Relaxed structures from a DFT study of these cases:
- bulk polar (Pca21) Hf0.5Zr0.5O2; ordered alloy, stress-free
- bulk hcp Ru; stress-free
- a shorted capacitor of polar (Pca21) Hf0.5Zr0.5O2 (111) between Ru(0001) electrodes; 6 cation planes thick, ordered alloy, hcp Ru strained to fit the film, abrupt single-domain model

They can include metastable forms, forms that only their symmetry keeps from distorting, and reference structures, such as a clean host or a free molecule. Many lattices were held, and may come from another functional. Learned potentials proposed many of the starting structures, and made any amorphous part.

A periodic stack of film and electrode (10 Hf, 4 Nb, 50 O, 42 Ru and 10 Zr atoms), relaxed in r2SCAN+rVV10 with its third lattice vector free:
116
Lattice="-3.4862 6.227 0 -7.2698 0 0 -1.3363 -1.7925 30.7525" pbc="T T T"
Hf -8.957 3.207 0.163
O -3.524 1.979 0.489
O -9.044 5.363 0.925
O -6.942 2.928 0.962
O -0.656 0.384 1.706
O -4.593 3.753 1.919
O -3.33 -0.022 2.066
O -9.137 3.184 2.262
Hf -3.564 2.025 2.746
O -5.48 1.155 2.759
Zr -7.29 2.078 2.89
Zr -8.677 5.26 2.996
Hf -5.174 5.329 3.083
O -6.941 4.093 3.503
O -1.772 1.192 3.808
O -3.228 5.102 3.879
O -4.122 2.53 4.626
O -8.061 5.847 4.943
O -6.832 2.095 5.058
O -5.353 5.309 5.217
O -8.968 3.29 5.643
Hf -7.023 4.126 5.73
Zr -3.519 4.19 5.834
Zr -1.408 1.157 5.916
Hf -5.165 1.237 6.025
O -6.932 -0.019 6.445
O -3.214 1.04 6.83
O -5.249 3.309 6.774
O -7.636 4.67 7.577
O -8.026 1.771 7.859
O -3.051 4.193 7.987
O -5.342 1.202 8.159
O -5.171 5.417 8.538
Hf -7.027 0.011 8.634
Zr -3.508 0.075 8.772
Zr -4.868 3.249 8.891
Hf -8.657 3.356 8.971
O -3.092 2.098 9.405
O -8.778 5.422 9.728
O -6.706 3.3 9.778
O -7.682 0.639 10.473
O -4.16 3.979 10.764
O -3.012 0.028 10.87
O -5.157 1.481 11.124
O -8.804 3.316 11.138
Hf -3.239 2.089 11.599
Zr -6.958 2.207 11.629
Zr -8.364 5.396 11.798
Hf -4.8 5.51 11.869
O -6.496 4.297 12.455
O -6.682 -0.513 12.698
O -8.698 1.364 12.769
O -3.985 0.544 13.146
O -3.786 3.064 13.323
O -6.344 2.086 13.656
O -8.569 4.242 13.816
O -1.386 -0.774 14.104
Nb -6.584 4.253 14.471
Nb -10.342 4.441 14.587
Nb -7.999 1.222 14.685
Nb -4.527 1.459 14.703
O -6.148 0.304 15.26
O -2.61 1.915 15.26
O -3.691 -0.479 15.418
O -4.925 3.379 15.402
O -7.512 2.874 15.569
Ru -3.592 -0.868 17.44
Ru -8.219 -0.005 17.404
Ru -5.698 0.773 17.352
Ru -2.929 1.771 17.367
Ru -5.006 3.564 17.438
Ru -9.739 4.428 17.398
Ru -7.672 2.68 17.522
Ru -2.517 0.274 19.432
Ru -4.562 2.028 19.412
Ru -5.155 -0.63 19.453
Ru -7.188 1.135 19.466
Ru -9.247 2.951 19.469
Ru -6.583 3.836 19.464
Ru -11.239 4.72 19.474
Ru -3.592 -0.914 21.549
Ru -5.624 0.869 21.545
Ru -3.028 1.75 21.54
Ru -5.043 3.525 21.549
Ru -8.258 -0.027 21.554
Ru -7.664 2.647 21.551
Ru -9.699 4.425 21.568
Ru -5.132 -0.636 23.683
Ru -2.545 0.257 23.691
Ru -7.185 1.14 23.679
Ru -4.562 2.042 23.705
Ru -9.228 2.907 23.697
Ru -6.587 3.815 23.704
Ru -11.265 4.692 23.693
Ru -3.599 -0.935 25.828
Ru -8.256 -0.03 25.773
Ru -5.629 0.857 25.769
Ru -3.035 1.729 25.823
Ru -7.642 2.625 25.794
Ru -9.682 4.42 25.77
Ru -5.047 3.526 25.858
Ru -7.661 -1.434 27.818
Ru -5.136 -0.662 27.797
Ru -2.524 0.191 27.84
Ru -7.151 1.143 27.766
Ru -9.19 2.89 27.773
Ru -4.61 2.022 27.889
Ru -6.668 3.777 27.918
O -9.161 2.636 29.735
O -6.992 -0.754 29.931
O -2.418 -0.19 29.881
O -4.634 2.37 29.989
O -6.808 3.528 30.272
Zr -6.539 1.364 30.648
Hf -4.878 4.371 30.615
Zr -8.688 4.39 30.69

A periodic stack of film and electrode (10 Hf, 4 Nb, 50 O, 42 Ru and 10 Zr atoms), relaxed in r2SCAN+rVV10 with its third lattice vector free:
116
Lattice="-3.4862 6.227 0 -7.2698 0 0 -0.5529 1.5432 31.5233" pbc="T T T"
Nb -5.229 3.327 0.024
Nb -3.617 0.292 0.058
Nb -8.936 3.387 0.076
O -5.693 5.211 0.082
O -3.528 2.26 0.503
O -8.425 5.282 0.823
O -7.036 3.026 0.866
O -0.344 0.305 1.739
O -4.716 3.755 2.113
O -3.19 0.315 2.246
O -9.11 3.349 2.271
O -5.437 1.282 2.811
Zr -7.189 2.301 2.927
Hf -3.489 2.258 2.879
Zr -8.637 5.446 2.992
Hf -5.107 5.481 3.132
O -6.931 4.287 3.506
O -1.527 1.358 3.836
O -3.158 5.126 3.916
O -3.978 2.595 4.764
O -8.057 5.966 4.995
O -6.719 2.308 5.109
O -5.296 5.458 5.227
O -8.897 3.425 5.753
Hf -6.969 4.305 5.793
Zr -3.439 4.359 5.911
Zr -1.343 1.326 5.977
Hf -5.101 1.377 6.103
O -10.382 6.377 6.483
O -5.154 3.48 6.819
O -3.146 1.103 6.887
O -7.52 4.77 7.669
O -8.004 1.888 7.944
O -2.967 4.38 8.06
O -5.286 1.35 8.215
O -5.114 5.559 8.656
Hf -10.45 6.404 8.744
Zr -4.829 3.438 8.939
Zr -6.93 6.462 8.862
Hf -8.584 3.506 9.046
O -3.089 2.255 9.449
O -6.636 3.274 9.85
O -8.664 5.583 9.78
O -0.28 0.685 10.607
O -4.187 4.051 10.849
O -6.457 6.454 11.008
O -8.758 3.48 11.178
O -5.115 1.438 11.596
Hf -3.173 2.288 11.657
Zr -6.941 2.34 11.794
Zr -8.296 5.532 11.902
Hf -4.784 5.609 12.029
O -6.523 4.357 12.445
O -1.437 1.475 12.728
O -10.106 5.489 12.82
O -3.862 2.949 13.408
O -7.58 6.18 13.809
O -6.52 2.319 13.93
O -4.953 5.637 14.207
O -8.553 3.674 14.428
Hf -6.66 4.41 14.638
Zr -0.993 1.442 14.835
Hf -4.817 1.509 14.85
Zr -3.158 4.403 14.773
O -9.935 6.486 15.41
O -2.895 1.847 15.496
O -4.976 3.523 15.552
Ru -3.057 1.527 17.525
Ru -7.237 5.067 17.545
Ru -9.341 6.778 17.468
Ru -7.792 2.461 17.57
Ru -5.178 3.362 17.573
Ru -2.505 4.205 17.623
Ru -4.597 5.97 17.599
Ru -4.701 1.798 19.551
Ru -2.062 2.688 19.622
Ru -6.739 3.609 19.62
Ru -4.095 4.475 19.623
Ru -8.752 5.376 19.627
Ru -6.15 6.249 19.6
Ru -10.789 7.16 19.599
Ru -3.151 1.516 21.695
Ru -7.784 2.407 21.707
Ru -5.171 3.285 21.7
Ru -2.552 4.183 21.714
Ru -7.203 5.082 21.714
Ru -4.594 5.966 21.703
Ru -9.235 6.869 21.699
Ru -4.69 1.799 23.847
Ru -2.071 2.696 23.841
Ru -6.73 3.583 23.843
Ru -4.102 4.465 23.837
Ru -8.767 5.358 23.845
Ru -6.145 6.249 23.842
Ru -10.789 7.143 23.839
Ru -5.184 3.297 25.937
Ru -9.256 6.842 25.938
Ru -3.114 1.513 25.957
Ru -7.789 2.398 25.984
Ru -2.556 4.17 25.973
Ru -7.22 5.068 25.952
Ru -4.571 5.972 25.956
Ru -4.68 1.797 27.914
Ru -4.141 4.476 27.948
Ru -2.029 2.651 28
Ru -6.709 3.587 27.976
Ru -8.792 5.341 27.989
Ru -6.083 6.224 27.969
Ru -10.816 7.173 27.99
O -5.777 4.808 29.683
O -4.394 1.783 29.836
O -8.835 5.337 29.998
O -2.051 2.927 31.025
O -3.896 6.078 31.213
O -6.282 2.759 31.312
Nb -7.86 1.771 31.388
